Relaxed surfaces of TiZr2N4 (Pnma)

Miller indices refer to the conventional cell with roughly a = 9.6 Å, b = 3.2 Å, c = 10.6 Å. A slab's termination, or an adsorbate's site, needn't be the most stable one. Unless it was free, the lattice is the bulk crystal's, which may come from another functional.

A (201) slab (48 N, 12 Ti and 24 Zr atoms), relaxed in r2SCAN with the first 42 atoms held:
84
Lattice="3.1818 0 0 0 23.4061 0 0 0 29.9796" pbc="T T F"
N 2.386 1.008 11.806
Ti 0.795 8.791 11.81
N 2.386 10.453 11.786
N 2.386 18.677 11.873
Zr 0.795 12 11.952
N 0.795 4.156 12.053
Ti 2.386 15.051 12.719
Ti 0.795 18.095 12.887
N 2.386 5.584 13.553
N 0.795 14.468 13.733
Zr 2.386 21.145 13.655
Ti 2.386 0.948 13.796
N 0.795 8.731 13.801
N 0.795 22.692 13.82
N 0.795 2.093 14.035
N 0.795 11.617 13.958
N 2.386 16.973 14.114
Zr 0.795 4.392 14.182
N 0.795 19.623 14.165
Zr 2.386 10.355 14.431
Zr 2.386 7.338 14.6
Zr 0.795 16.068 15.38
Zr 0.795 13.051 15.548
N 2.386 3.784 15.814
Zr 2.386 19.014 15.798
N 0.795 6.433 15.866
N 2.386 21.313 15.945
N 2.386 11.789 16.022
N 2.386 0.714 16.16
N 2.386 8.938 16.247
N 2.386 14.675 16.179
Ti 0.795 22.458 16.183
Zr 0.795 2.261 16.325
N 0.795 17.823 16.427
Ti 2.386 5.312 17.092
Ti 0.795 8.355 17.261
N 2.386 19.25 17.926
Zr 2.386 11.406 18.028
N 0.795 4.729 18.106
N 0.795 12.953 18.193
Ti 2.386 14.615 18.17
N 0.795 22.398 18.174
N 2.386 5.736 7.929
Ti 0.795 4.861 8.627
N 2.386 15.304 9.113
Zr 2.386 7.47 9.259
N 0.795 8.976 9.453
N 0.795 18.515 9.517
N 0.795 21.55 9.555
N 0.795 11.697 9.683
N 2.386 3.483 9.775
Ti 2.386 10.59 9.767
Zr 0.795 14.392 9.948
Zr 2.386 20.243 9.938
N 0.795 6.09 10.022
Zr 2.386 17.222 10.094
Zr 0.795 2.551 10.926
Zr 0.795 22.701 11.256
Zr 2.386 5.402 11.474
N 2.386 7.687 11.546
N 2.386 13.448 11.507
N 0.795 16.039 11.46
N 2.386 21.463 11.672
N 0.795 1.943 18.307
N 0.795 15.719 18.433
N 2.386 7.367 18.52
N 0.795 9.958 18.473
Zr 0.795 18.004 18.505
Zr 2.386 0.705 18.724
Zr 2.386 20.855 19.053
Zr 0.795 6.184 19.885
Zr 0.795 3.163 20.042
Zr 2.386 9.014 20.032
N 2.386 17.316 19.957
Ti 0.795 12.816 20.212
N 0.795 19.923 20.204
N 2.386 11.709 20.297
N 2.386 1.856 20.425
N 2.386 4.891 20.463
N 2.386 14.43 20.526
Zr 0.795 15.936 20.72
N 0.795 8.102 20.867
Ti 2.386 18.545 21.353
N 0.795 17.67 22.051

A (100) slab (32 N, 8 Ti and 16 Zr atoms), relaxed in r2SCAN with the first 32 atoms held:
56
Lattice="3.1818 0 0 0 10.6761 0 0 0 33.9861" pbc="T T F"
Zr 0.795 1.516 11.946
N 2.386 3.114 12.104
N 0.795 8.452 12.294
Zr 2.386 6.854 12.452
N 0.795 5.51 13.237
Zr 2.386 9.676 13.534
N 0.795 0.344 13.62
Ti 2.386 3.984 13.896
N 0.795 3.037 14.582
N 2.386 7.639 14.61
Ti 0.795 6.692 15.296
N 2.386 10.332 15.573
Zr 0.795 1.001 15.658
N 2.386 5.166 15.956
Zr 0.795 3.822 16.74
N 2.386 2.224 16.898
N 0.795 7.562 17.088
Zr 2.386 9.16 17.246
N 0.795 10.504 18.03
Zr 2.386 6.339 18.328
N 0.795 4.994 18.413
Ti 2.386 1.354 18.69
N 0.795 2.301 19.376
N 2.386 8.376 19.404
Ti 0.795 9.322 20.09
N 2.386 5.682 20.367
Zr 0.795 4.337 20.452
N 2.386 0.172 20.75
Zr 0.795 1.516 21.534
N 2.386 3.114 21.692
N 0.795 8.452 21.882
Zr 2.386 6.854 22.04
N 0.795 7.665 7.543
Zr 2.386 9.004 7.805
Zr 2.386 6.144 8.636
N 0.795 10.437 8.565
N 0.795 4.885 8.665
Ti 2.386 1.043 9.393
N 0.795 2.145 9.821
N 2.386 8.323 9.836
Ti 0.795 9.231 10.489
Zr 0.795 4.3 10.677
N 2.386 5.661 10.72
N 2.386 0.14 11.127
N 0.795 5.478 22.859
N 0.795 0.322 23.266
Zr 2.386 9.638 23.309
Ti 2.386 3.893 23.497
N 0.795 2.985 24.151
N 2.386 7.483 24.165
Ti 0.795 6.381 24.593
Zr 0.795 0.806 25.35
N 2.386 10.223 25.321
N 2.386 5.099 25.421
Zr 0.795 3.665 26.181
N 2.386 2.327 26.443

A (301) slab (64 N, 16 Ti and 32 Zr atoms), relaxed in r2SCAN with the first 55 atoms held:
112
Lattice="3.1818 0 0 0 33.4327 0 0 0 29.5127" pbc="T T F"
Ti 2.386 15.219 11.898
Zr 0.795 4.46 11.954
N 0.795 8.811 12.144
N 2.386 24.621 12.218
Zr 2.386 28.973 12.408
Ti 0.795 18.214 12.464
N 0.795 11.652 12.678
Zr 2.386 7.326 12.754
N 0.795 14.508 12.828
N 0.795 27.709 12.875
N 2.386 31.233 12.854
Zr 2.386 10.339 12.982
Ti 0.795 32.337 13.24
N 2.386 0.555 13.434
N 2.386 3.643 13.493
N 2.386 16.941 13.533
Zr 2.386 21.138 13.623
Zr 0.795 2.067 13.8
N 0.795 6.263 13.891
N 0.795 19.562 13.93
N 0.795 22.65 13.99
Ti 2.386 24.301 14.184
Zr 0.795 12.866 14.442
N 2.386 28.929 14.549
N 2.386 8.697 14.596
N 0.795 25.405 14.57
N 2.386 11.553 14.746
Zr 0.795 15.879 14.67
Ti 2.386 4.991 14.96
Zr 0.795 27.665 15.016
N 0.795 32.016 15.206
N 2.386 14.394 15.279
Ti 0.795 7.986 15.525
Zr 2.386 18.745 15.47
N 0.795 1.424 15.739
Zr 2.386 30.531 15.816
N 0.795 4.281 15.889
N 0.795 17.481 15.937
N 2.386 21.005 15.916
Zr 2.386 0.112 16.043
Ti 0.795 22.109 16.302
N 2.386 23.76 16.496
N 2.386 6.714 16.594
N 2.386 26.848 16.555
Zr 2.386 10.91 16.685
Zr 0.795 25.272 16.862
N 0.795 9.334 16.992
N 0.795 29.468 16.953
N 0.795 12.423 17.051
Ti 2.386 14.073 17.245
Zr 0.795 2.638 17.504
N 0.795 15.177 17.632
N 2.386 18.701 17.61
Zr 0.795 5.651 17.731
N 2.386 31.902 17.658
Zr 2.386 8.148 7.749
N 0.795 6.788 7.881
N 0.795 9.781 8.073
N 2.386 15.96 8.335
Ti 2.386 11.278 8.507
N 0.795 12.511 8.559
Zr 0.795 14.893 8.967
N 2.386 29.802 8.971
N 0.795 19.085 9.228
Zr 2.386 5.604 9.377
Ti 0.795 28.855 9.537
Zr 2.386 17.672 9.625
N 0.795 22.068 9.611
N 0.795 4.418 9.804
Zr 2.386 20.687 9.829
N 2.386 8.075 9.866
Ti 0.795 9.155 10.206
N 2.386 10.873 10.389
N 2.386 13.911 10.496
N 2.386 27.321 10.54
Zr 2.386 31.356 10.552
Zr 0.795 12.51 10.827
N 0.795 16.411 10.79
N 0.795 32.797 10.938
N 0.795 29.865 11.093
Zr 0.795 22.979 11.416
Ti 2.386 0.942 11.461
N 0.795 2.03 11.548
N 2.386 5.724 11.496
Zr 0.795 26.249 11.549
N 2.386 18.908 11.606
N 2.386 21.708 11.704
N 2.386 1.329 17.774
Zr 0.795 17.376 18.02
Ti 2.386 28.155 18.02
N 2.386 4.269 18.195
Zr 2.386 8.378 18.442
Ti 0.795 30.913 18.377
N 0.795 21.713 18.594
N 0.795 24.662 18.811
N 0.795 27.438 18.877
N 2.386 10.876 18.981
Ti 0.795 12.005 19.034
N 0.795 7.341 19.085
Zr 2.386 20.059 19.074
Zr 2.386 23.33 19.079
N 2.386 16.488 19.384
N 2.386 13.549 19.529
N 2.386 29.813 19.532
Zr 0.795 15.021 19.935
N 0.795 18.963 20.045
Zr 0.795 28.584 20.625
Zr 0.795 25.557 20.712
N 2.386 24.261 20.941
Ti 2.386 17.466 20.958
N 2.386 27.316 21.252
N 0.795 16.491 21.519

A (101) slab (32 N, 8 Ti and 16 Zr atoms), relaxed in r2SCAN with the first 24 atoms held:
56
Lattice="3.1818 0 0 0 14.3494 0 0 0 30.0022" pbc="T T F"
N 2.386 4.88 11.931
Zr 2.386 6.87 12.393
N 2.386 11.543 12.391
Zr 0.795 3.936 12.893
N 0.795 1.703 13.454
N 2.386 8.896 13.474
Ti 2.386 0.539 13.576
N 0.795 6.394 13.875
N 0.795 13.313 14.104
Zr 2.386 11.789 14.419
N 2.386 3.855 14.633
Ti 0.795 8.65 14.618
Ti 2.386 5.7 15.385
N 0.795 10.495 15.369
Zr 0.795 2.56 15.583
N 2.386 1.036 15.898
N 2.386 7.955 16.128
Ti 0.795 13.81 16.427
N 0.795 5.454 16.528
N 2.386 12.647 16.548
Zr 2.386 10.413 17.109
N 0.795 2.807 17.611
Zr 0.795 7.48 17.609
N 0.795 9.469 18.071
N 2.386 11.701 7.628
Zr 0.795 10.554 8.414
Ti 2.386 13.368 8.533
N 2.386 1.005 8.856
N 2.386 8.922 8.864
N 2.386 6.218 9.301
Ti 0.795 7.503 9.359
N 0.795 13.191 9.543
Zr 2.386 4.282 9.98
Zr 0.795 1.061 10.179
N 0.795 10.745 10.454
N 0.795 3.182 10.604
N 0.795 7.911 11.225
Zr 2.386 9.729 11.273
Zr 0.795 12.665 11.646
N 2.386 0.016 11.686
N 0.795 14.334 18.316
Zr 2.386 1.684 18.356
Zr 0.795 4.621 18.729
N 2.386 6.439 18.777
N 2.386 11.168 19.398
N 2.386 3.605 19.548
Zr 2.386 13.289 19.823
Zr 0.795 10.067 20.022
N 2.386 1.158 20.459
Ti 2.386 6.846 20.643
N 0.795 8.131 20.701
N 0.795 5.428 21.138
N 0.795 13.344 21.146
Ti 0.795 0.982 21.469
Zr 2.386 3.795 21.589
N 0.795 2.649 22.375
